Relaxed surfaces of Rh4AlGe3 (R3)

Miller indices refer to the conventional cell with roughly a = 6.9 Å, c = 8.4 Å. A slab's termination, or an adsorbate's site, needn't be the most stable one. Unless it was free, the lattice is the bulk crystal's, which may come from another functional.

A (10-11) slab (3 Al, 9 Ge and 12 Rh atoms), relaxed in r2SCAN with the first 8 atoms held:
24
Lattice="4.833 0 0 -0.0365 4.8329 0 0 0 27.5019" pbc="T T F"
Rh 3.669 3.575 12.003
Ge 4.68 1.055 12.168
Al 1.329 3.478 12.999
Rh 2.342 1.146 13.104
Rh 4.726 0.107 14.45
Ge 3.741 2.658 14.506
Ge 2.167 0.169 15.415
Rh 1.213 2.5 15.499
Ge 4.63 1.112 7.377
Rh 3.784 3.511 7.38
Al 1.365 3.465 8.103
Rh 2.244 1.094 8.297
Rh 4.738 0.123 9.676
Ge 3.763 2.607 9.667
Ge 2.19 0.151 10.597
Rh 1.238 2.5 10.654
Rh 3.652 3.579 16.861
Ge 4.646 1.072 17.005
Al 1.289 3.496 17.828
Rh 2.295 1.104 17.862
Rh 4.589 0.145 19.301
Ge 3.754 2.627 19.448
Ge 2.095 0.084 20.14
Rh 1.314 2.528 20.102

A (01-12) slab (3 Al, 9 Ge and 12 Rh atoms), relaxed in r2SCAN with the first 8 atoms held:
24
Lattice="4.833 0 0 0 6.8091 0 0 0 24.151" pbc="T T F"
Ge 3.741 1.758 10.6
Rh 1.213 0.941 11.188
Ge 4.644 5.692 11.246
Rh 2.306 5.092 11.97
Rh 4.689 3.405 12.18
Rh 3.632 0.776 12.918
Ge 2.13 2.764 12.905
Al 1.293 0 13.551
Ge 3.711 4.982 7.231
Ge 4.753 2.263 7.801
Rh 1.253 4.363 7.888
Rh 2.381 1.805 8.576
Rh 4.671 6.792 8.693
Ge 2.166 6.262 9.291
Rh 3.665 4.199 9.587
Al 1.322 3.416 10.146
Ge 3.705 5.18 14.004
Rh 1.171 4.345 14.49
Ge 4.58 2.196 14.919
Rh 2.218 1.694 15.422
Rh 4.766 6.69 15.629
Rh 3.624 4.153 16.197
Ge 2.272 6.248 16.383
Al 1.247 3.615 16.817

A (11-20) slab (4 Al, 12 Ge and 16 Rh atoms), relaxed in r2SCAN with the first 12 atoms held:
32
Lattice="4.833 0 0 0.0729 6.8603 0 0 0 27.4818" pbc="T T F"
Al 3.431 1.419 11.215
Rh 0.071 3.478 11.215
Rh 1.091 0.786 11.991
Rh 3.584 5.916 12.157
Rh 2.454 3.268 12.903
Ge 1.056 5.328 12.973
Ge 0.117 2.544 13.503
Ge 2.593 0.773 13.979
Rh 0.035 0.048 14.62
Al 3.468 4.849 14.62
Rh 1.128 4.216 15.396
Rh 3.547 2.486 15.561
Ge 2.509 0.706 7.235
Rh 0.036 0.103 7.875
Al 3.518 4.856 7.903
Rh 1.138 4.344 8.637
Rh 3.47 2.489 8.759
Ge 0.983 1.995 9.33
Rh 2.501 6.73 9.563
Ge 0.16 6.034 10.115
Ge 2.62 4.164 10.57
Rh 2.508 6.689 16.289
Ge 1.021 1.866 16.379
Ge 0.167 5.996 16.932
Ge 2.623 4.199 17.375
Rh 0.07 3.454 17.961
Al 3.408 1.36 18.153
Rh 1.051 0.821 18.791
Rh 3.629 5.836 18.929
Rh 2.447 3.265 19.613
Ge 1.164 5.42 19.743
Ge 0.048 2.6 20.252

A (2-1-13) slab (5 Al, 15 Ge and 20 Rh atoms), relaxed in r2SCAN with the first 8 atoms held:
40
Lattice="4.833 0 0 0.0365 10.7743 0 0 0 23.6516" pbc="T T F"
Ge 0.226 1.918 11.506
Rh 1.237 7.11 11.526
Rh 0.18 4.384 11.663
Ge 1.165 9.761 11.809
Al 3.577 8.047 11.879
Rh 2.564 2.717 12.001
Ge 2.739 5.221 12.146
Rh 3.693 10.722 12.106
Ge 0.1 4.061 7.147
Ge 1.218 1.1 7.445
Rh 1.264 9.334 7.375
Rh 0.14 6.499 7.524
Ge 2.59 7.221 7.573
Al 3.587 10.165 7.596
Rh 2.497 4.73 7.712
Rh 3.653 1.985 7.83
Rh 1.193 2.769 9.376
Ge 0.244 8.312 9.368
Rh 0.18 0.048 9.532
Ge 1.099 5.452 9.606
Al 3.547 3.719 9.703
Rh 2.584 9.185 9.889
Ge 2.715 0.901 9.983
Rh 3.551 6.398 9.951
Rh 1.157 0.644 13.683
Ge 0.306 6.237 13.68
Rh 0.208 8.691 13.803
Ge 1.167 3.269 13.984
Al 3.554 1.568 14.065
Rh 2.649 7.047 14.146
Rh 3.7 4.26 14.243
Ge 2.762 9.547 14.329
Rh 1.315 5.036 15.763
Rh 0.135 2.337 15.983
Ge 0.211 10.637 16.006
Rh 2.578 0.569 16.13
Al 3.734 5.896 16.144
Ge 1.29 7.534 16.315
Rh 3.783 8.462 16.316
Ge 2.626 3.014 16.512
